Relaxed structures: amorphous Ge29Sb18Se53

A learned potential made each cell by melting and quenching, and DFT then relaxed it at 0 K.

A cell of the glass, with its volume free (Ge29Sb18Se53), relaxed in r2SCAN+rVV10:
100
Lattice="14.2421 0 0 0 14.2421 0 0 0 14.2421" pbc="T T T"
Sb 4.875 1.931 0.314
Se 11.029 4.59 0.364
Se 0.07 12.749 0.5
Ge 4.892 13.423 0.711
Ge 4.272 8.38 0.843
Sb 10.906 13.418 0.752
Se 13.685 9.465 0.972
Ge 0.955 0.598 1.217
Se 10.038 10.915 1.218
Ge 8.519 0.469 1.324
Ge 2.465 6.744 1.474
Se 7.962 8.056 1.547
Ge 7.639 10.716 1.531
Ge 7.654 3.892 1.888
Se 13.735 2.056 2.315
Ge 0.4 7.79 2.352
Se 6.706 13.574 2.501
Se 2.751 0.296 2.677
Se 5.5 2.954 2.862
Se 13.203 6.048 3.016
Se 4.532 9.391 3.038
Se 9.092 1.967 3.179
Se 2.887 5.359 3.425
Se 11.021 8.578 3.392
Ge 6.602 8.341 3.492
Ge 1.519 2.199 4.014
Ge 6.833 1.336 4.226
Se 10.657 12.432 4.239
Se 1.072 9.01 4.306
Se 7.562 10.439 4.328
Ge 0.554 4.737 4.429
Ge 9.922 10.207 4.688
Se 6.381 6.448 4.794
Ge 3.919 6.83 5.335
Se 11.82 1.329 5.405
Se 0.568 12.845 5.397
Ge 11.645 7.612 5.471
Se 10.504 5.526 5.603
Ge 14.204 1.009 5.698
Ge 14.076 7.917 6.014
Se 4.375 11.758 5.987
Se 3.398 1.121 6.177
Ge 12.907 11.076 6.219
Ge 10.757 13.622 6.323
Ge 2.608 13.136 6.629
Se 0.704 5.859 6.69
Se 10.485 9.321 6.827
Se 4.242 4.764 6.906
Sb 6.847 3.9 7.05
Se 8.613 14.187 7.119
Sb 11.798 4.184 7.439
Sb 4.048 9.631 7.486
Se 0.154 9.617 7.684
Sb 6.876 9.091 7.772
Se 14.24 1.704 7.986
Se 12.016 12.542 7.99
Sb 2.503 1.59 8.602
Se 5.948 2.012 8.557
Se 9.624 3.318 8.612
Ge 10.019 0.88 9.019
Se 7.149 5.546 9.042
Ge 4.718 6.249 8.956
Se 11.692 6.35 9.006
Se 2.318 13.209 8.989
Sb 8.163 11.416 9.09
Se 5.915 12.628 9.495
Ge 13.622 8.38 9.959
Ge 9.324 8.078 10.115
Se 11.334 9.684 10.116
Sb 3.847 10.367 10.337
Se 2.36 8.129 10.512
Sb 6.003 8.476 10.535
Se 3.87 4.582 10.696
Sb 6.278 3.294 10.804
Se 13.884 3.768 11.02
Se 8.547 0.976 11.07
Ge 12.077 5.253 11.108
Sb 12.592 0.14 11.159
Se 8.01 10.009 11.387
Ge 6.574 13.906 11.41
Se 14.223 10.485 11.625
Se 4.751 1.178 11.714
Sb 10.508 12.638 12.248
Sb 9.832 4.489 12.336
Sb 0.885 13.356 12.347
Se 9.294 7.061 12.401
Ge 11.867 10.339 12.378
Se 13.217 6.874 12.502
Ge 4.056 6.138 12.708
Sb 1.453 8.677 12.982
Se 11.754 1.568 13.167
Se 1.559 1.555 13.324
Se 6.829 12.687 13.403
Sb 13.501 3.455 13.74
Ge 6.395 7.792 13.795
Se 6.159 5.345 13.882
Se 3.273 10.273 13.928
Se 2.193 5.099 14.03
Sb 11.559 8.206 14.038
Se 7.504 2.201 14.151

A cell of the glass, with its volume free (Ge29Sb18Se53), relaxed in r2SCAN+rVV10:
100
Lattice="14.2577 0 0 0 14.2577 0 0 0 14.2577" pbc="T T T"
Sb 6.855 10.282 0.594
Sb 4.394 2.046 0.882
Sb 1.22 9.908 0.923
Se 12.95 10.518 0.926
Se 11.941 1.893 1.225
Se 7.453 7.819 1.217
Sb 8.41 2.254 1.286
Se 3.849 6.266 1.569
Ge 13.599 3.521 2.001
Se 11.988 5.489 2.13
Se 4.761 10.117 2.178
Se 8.396 11.746 2.168
Sb 5.029 13.774 2.234
Se 6.595 3.882 2.298
Ge 5.408 7.847 2.409
Ge 13.854 13.738 2.351
Se 1.542 1.202 2.53
Se 10.403 8.329 2.698
Ge 10.484 2.884 3.029
Sb 2.523 3.662 3.14
Sb 12.714 9.407 3.297
Se 1.245 12.133 3.383
Ge 9.465 10.254 3.692
Se 6.907 0.333 3.831
Ge 2.811 13.872 3.866
Se 10.275 0.477 4.154
Ge 6.343 2.605 4.283
Ge 12.719 0.524 4.429
Se 0.163 6.276 4.448
Se 13.004 2.958 4.492
Se 5.494 6.905 4.568
Se 11.436 11.284 4.559
Se 2.569 9.252 4.947
Se 4.083 2.83 5.022
Sb 7.998 7.14 5.259
Se 7.919 9.741 5.425
Ge 12.333 7.426 5.672
Se 7.996 3.447 5.802
Sb 1.062 4.059 5.787
Se 4.873 11.743 5.877
Ge 1.565 7.425 6.033
Ge 9.441 1.563 6.245
Ge 2.698 13.949 6.415
Ge 13.131 0.055 6.834
Se 11.258 5.547 6.759
Se 2.951 5.874 6.949
Ge 3.978 9.702 6.867
Se 0.913 1.292 7.133
Ge 7.936 14.093 7.306
Se 14.027 8.342 7.405
Se 9.787 12.522 7.404
Se 13.607 12.047 7.45
Se 4.451 0.794 7.607
Se 7.052 6.567 7.637
Ge 13.243 4.549 7.741
Ge 5.73 13.057 7.681
Se 10.62 8.776 8.018
Ge 1.646 12.388 8.068
Sb 6.165 8.869 8.385
Sb 11.138 0.942 8.452
Se 2.551 10.298 8.707
Ge 13.778 6.58 9.144
Sb 9.23 10.609 9.153
Se 1.963 3.34 9.349
Se 7.616 1.139 9.382
Se 12.211 3.111 9.459
Se 5.6 12.062 9.858
Ge 11.747 7.902 9.973
Se 1.999 13.462 10.142
Ge 0.59 1.29 10.206
Se 1.53 7.182 10.334
Se 5.053 5.245 10.37
Ge 2.64 5.088 10.72
Ge 5.459 7.551 10.695
Sb 7.865 13.184 10.685
Sb 12.428 13.611 10.811
Ge 11.091 11.291 11.018
Se 12.851 9.691 11.128
Se 4.451 1.385 11.338
Sb 9.725 6.666 11.321
Se 7.73 8.372 11.364
Ge 10.351 3.411 11.526
Se 10.446 0.638 11.93
Se 12.391 4.372 12.517
Se 4.111 8.489 12.476
Sb 1.432 11.339 12.622
Se 0.87 1.253 12.911
Sb 6.396 1.987 12.977
Se 2.45 4.597 13.035
Se 9.924 11.261 13.114
Ge 3.218 0.627 13.218
Se 7.189 13.695 13.199
Sb 13.728 13.297 13.498
Se 10.605 7.576 13.573
Se 3.471 12.564 13.671
Ge 2.817 6.84 13.751
Se 8.97 4.25 13.908
Se 0.625 7.62 14.032
Ge 9.74 13.567 14.025
Ge 11.094 5.361 14.242

A cell of the glass, with its volume free (Ge29Sb18Se53), relaxed in r2SCAN+rVV10:
100
Lattice="14.1705 0 0 0 14.1705 0 0 0 14.1705" pbc="T T T"
Se 13.187 2.644 0.022
Ge 9.48 2.508 0.133
Ge 0.905 1.187 0.246
Ge 9.927 4.919 0.311
Se 1.511 5.174 0.266
Se 13.125 8.09 0.282
Se 5.64 13.356 0.307
Ge 8.174 12.554 0.534
Se 7.14 2.425 0.74
Se 0.002 13.226 0.766
Ge 5.189 10.992 0.868
Ge 3.459 4.034 1.24
Se 11.964 5.424 1.511
Ge 10.993 8.67 1.484
Sb 11.16 1.164 1.705
Se 5.45 7.652 1.651
Ge 0.008 4.027 1.895
Se 2.283 1.868 2.036
Se 8.506 5.806 1.995
Se 7.252 10.713 1.973
Se 11.139 11.024 1.991
Se 3.153 11.066 2.094
Sb 2.956 7.677 2.43
Se 9.018 13.842 2.641
Ge 7.417 1.413 2.858
Se 5.442 0.33 3.645
Se 3.158 5.274 3.591
Ge 10.451 5.482 3.581
Se 10.791 8.031 3.785
Se 0.11 10.16 3.941
Ge 5.657 5.145 4.011
Se 8.365 2.968 4.425
Sb 11.767 10.59 4.485
Sb 4.096 11.278 4.537
Se 11.951 13.388 4.522
Se 13.964 6.417 4.622
Ge 13.767 1.044 5.176
Sb 3.483 8.506 5.194
Sb 1.633 12.681 5.167
Se 12.266 3.213 5.306
Ge 0.818 8.387 5.448
Se 8.231 12.5 5.693
Se 4.846 3.501 5.752
Ge 6.49 14.16 5.8
Se 6.842 9.181 5.945
Se 2.505 0.893 5.983
Ge 6.261 6.805 6.006
Ge 6.918 2.38 6.259
Se 8.688 6.12 6.341
Sb 0.657 4.735 6.501
Ge 9.281 8.585 6.667
Sb 11.056 13.112 6.976
Se 9.634 1.104 7.348
Ge 11.615 2.383 7.389
Se 5.269 13.049 7.504
Se 2.515 6.19 7.64
Se 13.157 0.531 7.691
Ge 14.044 8.694 7.728
Ge 1.527 11.727 7.66
Se 13.418 10.969 7.974
Ge 7.472 11.955 7.987
Se 11.99 7.533 8.053
Se 3.108 10.043 8.098
Ge 4.852 4.055 8.369
Se 5.685 6.472 8.417
Sb 3.015 1.153 8.533
Se 7.284 3.084 8.471
Ge 13.129 5.465 8.499
Ge 6.526 9.605 8.5
Se 0.974 2.79 8.935
Ge 8.17 6.005 8.893
Se 11.346 3.967 9.113
Se 8.715 8.585 9.166
Se 1.646 13.3 9.425
Sb 1.779 7.987 9.466
Sb 8.382 13.745 9.871
Se 10.82 12.871 10.227
Se 14.118 6.057 10.616
Se 5.472 1.061 11.095
Se 3.75 4.264 11.293
Sb 1.207 3.703 11.415
Se 7.309 11.816 11.376
Sb 11.847 0.809 11.532
Se 13.787 10.372 11.464
Se 3.535 11.75 11.682
Se 5.94 8.484 11.889
Se 9.531 1.917 11.972
Ge 11.978 8.656 12.04
Ge 5.464 13.107 12.061
Sb 9.59 6.237 12.204
Se 2.07 0.998 12.356
Se 7.18 5.128 12.441
Se 10.184 10.225 12.69
Ge 4.199 2.308 12.896
Ge 4.377 9.935 12.934
Se 2.533 8.462 13.206
Sb 5.102 6.473 13.388
Sb 0.551 10.159 13.841
Sb 11.755 13.284 13.919
Sb 8.865 8.423 14.002

A cell of the glass, with its volume free (Ge29Sb18Se53), relaxed in r2SCAN+rVV10:
100
Lattice="14.2303 0 0 0 14.2303 0 0 0 14.2303" pbc="T T T"
Se 2.783 6.763 0.246
Sb 1.607 10.101 0.353
Se 4.564 11.32 0.413
Se 8.089 13.578 0.552
Se 7.742 3.605 0.977
Se 3.764 1.622 1.123
Ge 5.377 9.125 1.386
Se 11.787 12.093 1.439
Se 0.794 3.936 1.716
Sb 9.578 6 1.737
Sb 1.718 14.18 1.74
Ge 13.318 6.98 1.81
Ge 10.08 13.689 1.894
Se 11.094 1.596 2.06
Se 7.611 9.905 2.129
Ge 3.633 12.371 2.308
Se 11.227 8.326 2.385
Ge 7.407 12.198 2.404
Ge 2.831 3.248 2.704
Se 0.513 10.304 2.792
Se 4.522 4.824 3.1
Se 7.741 6.725 3.349
Se 4.011 8.657 3.443
Se 11.888 5.349 3.704
Ge 2.682 10.596 3.676
Se 5.485 12.934 3.707
Sb 6.819 1.419 3.762
Se 9.143 12.923 3.926
Se 1.104 6.876 4.502
Se 2.557 2.077 4.712
Ge 11.449 7.527 4.714
Se 8.215 3.466 4.91
Se 13.784 14.067 4.997
Sb 5.039 3.168 5.15
Sb 12.386 11.913 5.287
Ge 9.001 7.324 5.359
Sb 12.515 3.676 5.708
Ge 13.764 8.18 5.752
Se 8.204 9.625 5.776
Se 2.451 11.188 5.952
Se 6.726 0.405 6.223
Ge 0.505 5.27 6.224
Sb 5.555 9.303 6.188
Se 5.705 6.724 6.297
Se 10.648 1.08 6.386
Ge 0.179 10.503 6.383
Ge 8.429 1.948 6.75
Ge 8.811 5.425 7.065
Sb 0.913 0.05 7.197
Se 2.546 4.706 7.318
Se 11.293 5.086 7.481
Se 11.189 9.416 7.77
Se 14.015 6.95 7.904
Ge 11.677 11.744 7.877
Se 13.765 2.19 8.018
Ge 8.762 9.705 8.319
Ge 2.428 6.973 8.402
Se 9.598 12.937 8.449
Se 0.429 10.446 8.686
Se 8.102 2.971 8.838
Sb 11.297 0.892 8.927
Sb 6.087 6.786 8.942
Se 5.501 9.293 8.876
Se 8.716 7.177 8.969
Se 4.375 2.068 9.347
Sb 13.514 13.031 9.267
Se 6.533 12.686 9.446
Sb 1.211 3.301 9.803
Se 2.861 12.625 9.785
Ge 6.636 1.589 10.402
Se 13.201 4.329 10.736
Se 2.911 5.651 10.683
Ge 3.302 0.525 10.781
Se 12.027 8.37 10.96
Sb 8.697 12.611 10.95
Sb 4.866 11.812 11.208
Se 8.595 10.064 11.351
Se 1.809 9.134 11.484
Se 1.188 1.344 11.6
Se 7.048 3.992 11.69
Se 11.761 12.076 11.834
Se 5.564 8.049 12.111
Ge 3.302 7.393 12.231
Ge 14.031 7.914 12.158
Ge 10.412 5.656 12.259
Se 9.889 1.399 12.589
Ge 14.178 5.444 12.581
Se 4.706 14.094 12.58
Sb 10.775 9.819 12.842
Ge 9.026 3.636 13.084
Ge 3.797 2.898 13.179
Sb 1.179 12.805 13.476
Se 8.868 7.175 13.627
Ge 5.822 4.423 13.85
Ge 12.742 13.175 13.769
Sb 12.112 1.643 13.902
Ge 1.909 4.546 13.871
Se 12.26 5.397 14.092
Ge 6.32 6.929 14.222
Se 13.453 9.054 14.18

A cell of the glass, with its volume free (Ge29Sb18Se53), relaxed in r2SCAN+rVV10:
100
Lattice="14.1884 0 0 0 14.1884 0 0 0 14.1884" pbc="T T T"
Se 8.944 5.372 0
Ge 9.181 3.013 0.17
Ge 12.14 4.846 0.167
Ge 5.332 11.98 0.307
Se 1.74 6.535 0.579
Se 3.389 3.082 0.677
Ge 11.532 12.49 0.802
Sb 0.631 2.667 0.896
Sb 2.72 12.26 1.202
Se 9.504 13.777 1.208
Se 10.85 10.277 1.319
Se 5.624 5.657 1.434
Se 13.541 13.403 1.546
Se 4.297 9.142 1.704
Ge 13.934 7.256 1.843
Se 7.022 11.162 1.782
Ge 7.99 6.497 2.019
Se 13.674 4.53 2.357
Ge 5.225 3.23 2.453
Ge 8.53 2.603 2.584
Sb 3.923 6.877 3.003
Se 1.014 9.005 3.204
Se 5.342 0.219 3.305
Se 10.882 1.691 3.307
Ge 9.215 13.986 3.651
Se 8.744 4.717 3.794
Se 3.213 3.7 3.882
Sb 13.076 10.255 3.912
Ge 3.018 0.963 4.001
Sb 11.49 7.789 4.099
Ge 13.183 13.42 4.128
Ge 7.206 1.257 4.443
Se 1.405 12.681 4.402
Se 5.878 7.352 4.754
Se 9.939 11.989 4.755
Se 13.981 1.621 5.117
Se 4.967 11.138 5.112
Ge 6.672 3.916 5.194
Sb 11.803 3.075 5.425
Se 13.26 6.696 5.656
Ge 4.699 8.971 6.013
Se 10.145 8.81 6.097
Ge 3.905 3.571 6.281
Se 3.411 0.992 6.471
Se 2.425 8.291 6.467
Se 13.445 10.462 6.566
Se 1.548 4.399 6.741
Sb 1.611 11.704 6.796
Ge 12.498 12.947 6.825
Se 10.288 1.562 6.899
Ge 9.071 12.444 6.957
Se 7.292 14.063 6.994
Ge 1.019 1.728 7.408
Se 7.418 4.085 7.499
Sb 5.656 12.015 7.544
Sb 11.963 7.7 7.698
Sb 8.277 6.532 7.788
Se 7.832 10.636 7.797
Se 10.622 5.498 8.009
Se 5.494 8.895 8.265
Se 0.276 13.395 8.327
Se 10.815 12.453 8.538
Ge 3.363 7.884 8.65
Se 4.17 5.709 9.009
Se 13.078 3.008 9.079
Ge 1.928 4.864 9.072
Se 0.17 6.55 9.358
Sb 10.913 1.632 9.465
Sb 5.246 2.34 9.527
Se 13.493 10.218 10.213
Se 2.927 11.139 10.306
Se 4.665 14.068 10.288
Se 9.528 3.61 10.435
Se 7.554 6.72 10.373
Se 9.716 10.044 10.727
Ge 2.583 8.837 10.766
Sb 2.564 3.072 10.965
Sb 14.136 1.8 11.175
Se 8.542 0.075 11.33
Ge 0.247 8.152 11.253
Ge 9.186 7.894 11.602
Sb 0.865 12.07 11.579
Se 11.248 6.702 11.679
Se 6.067 3.278 11.818
Ge 6.359 13.598 11.854
Ge 11.768 10.192 11.999
Ge 8.29 2.39 12.064
Se 6.105 11.273 12.25
Se 4.193 8.043 12.319
Se 11.849 12.563 12.595
Sb 0.211 4.226 12.708
Ge 3.893 1.477 13.065
Ge 12.625 8.064 13.226
Se 2.089 13.982 13.538
Se 7.982 8.363 13.637
Se 11.466 2.514 13.884
Sb 8.637 10.87 13.927
Se 5.905 0.228 14.096
Ge 2.765 8.601 14.147
Sb 0.864 10.485 14.069

A cell of the glass, with its volume free (Ge29Sb18Se53), relaxed in r2SCAN+rVV10:
100
Lattice="14.3738 0 0 0 14.3738 0 0 0 14.3738" pbc="T T T"
Se 2.123 8.282 0.294
Se 7.756 9.883 0.272
Se 0.585 0.303 0.599
Ge 3.351 6.312 1.235
Sb 9.434 12.768 1.237
Se 1.342 4.81 1.285
Se 9.532 5.818 1.257
Se 12.811 7.279 1.396
Se 11.342 0.189 1.646
Sb 7.002 5.416 1.797
Se 4.455 13.694 1.788
Ge 5.627 1.352 2.052
Ge 13.487 13.705 2.277
Se 13.082 3.126 2.417
Se 13.705 11.4 2.404
Se 10.571 9.321 2.816
Se 4.844 9.827 2.813
Sb 2.124 11.112 2.806
Se 7.858 1.301 2.917
Ge 6.418 11.827 2.913
Ge 1.155 2.377 2.957
Sb 13.979 5.613 3.074
Ge 9.535 7.247 3.187
Se 4.307 2.773 3.439
Ge 7.757 3.632 3.662
Sb 9.187 11.298 3.783
Se 7.265 7.069 3.866
Se 0.13 0.293 4.212
Sb 3.167 13.482 4.27
Sb 11.827 1.998 4.48
Ge 10.048 3.977 4.63
Se 10.922 6.206 4.84
Se 3.86 6.906 4.8
Se 0.115 8.167 5.041
Se 1.288 3.764 5.125
Ge 5.796 3.598 5.177
Ge 1.151 10.342 5.183
Sb 5.305 9.523 5.316
Se 5.484 12.268 5.268
Ge 13.648 3.085 6.175
Se 11.781 10.295 6.176
Sb 13.791 12.162 6.21
Ge 4.223 5.028 6.481
Sb 2.039 7.357 6.602
Se 9.845 2.999 6.848
Se 2.955 9.873 6.836
Se 5.943 1.926 6.919
Sb 8.379 14.007 6.928
Se 2.162 13.134 6.983
Ge 2.436 1.224 7.202
Se 10.984 13.992 7.223
Se 13.151 5.026 7.509
Se 8.311 11.463 7.65
Ge 10.659 11.666 7.69
Se 14.275 1.5 7.938
Se 6.048 5.956 7.916
Ge 7.498 3.145 8.458
Ge 10.805 4.715 8.535
Se 14.112 8.946 8.742
Ge 13.756 11.303 8.741
Se 7.795 0.588 9.346
Se 2.924 4 9.329
Se 3.813 0.524 9.442
Ge 13.976 3.474 9.578
Se 11.521 2.628 9.889
Ge 4.875 5.413 9.94
Se 11.645 11.445 9.864
Ge 0.868 12.136 10.518
Se 1.69 6.721 10.588
Se 12.582 6.287 10.746
Sb 5.823 10.432 10.829
Ge 3.989 2.534 10.867
Se 6.168 3.508 10.871
Sb 7.117 7.987 10.891
Ge 0.654 8.83 10.925
Ge 2.124 14.159 10.942
Sb 9.883 14.236 10.893
Se 2.39 10.45 11.194
Se 9.673 8.837 11.347
Se 0.687 1.595 11.514
Se 8.068 12.239 11.496
Se 9.066 5.125 11.752
Ge 3.899 6.99 11.761
Ge 10.603 3.33 12.042
Sb 14.321 5.147 12.358
Se 13.925 12.458 12.518
Sb 10.887 6.762 12.717
Se 13.48 9.107 12.74
Se 9.342 1.476 12.834
Ge 9.136 10.64 12.909
Se 3.428 13.717 12.856
Ge 13.303 0.532 13.008
Sb 5.692 8.935 13.235
Se 3.964 5.123 13.392
Sb 3.428 2.359 13.537
Se 12.164 4.014 13.682
Ge 0.066 7.309 14.03
Se 11.042 11.424 14.054
Ge 1.597 12.444 14.118
Se 5.945 2.208 14.229
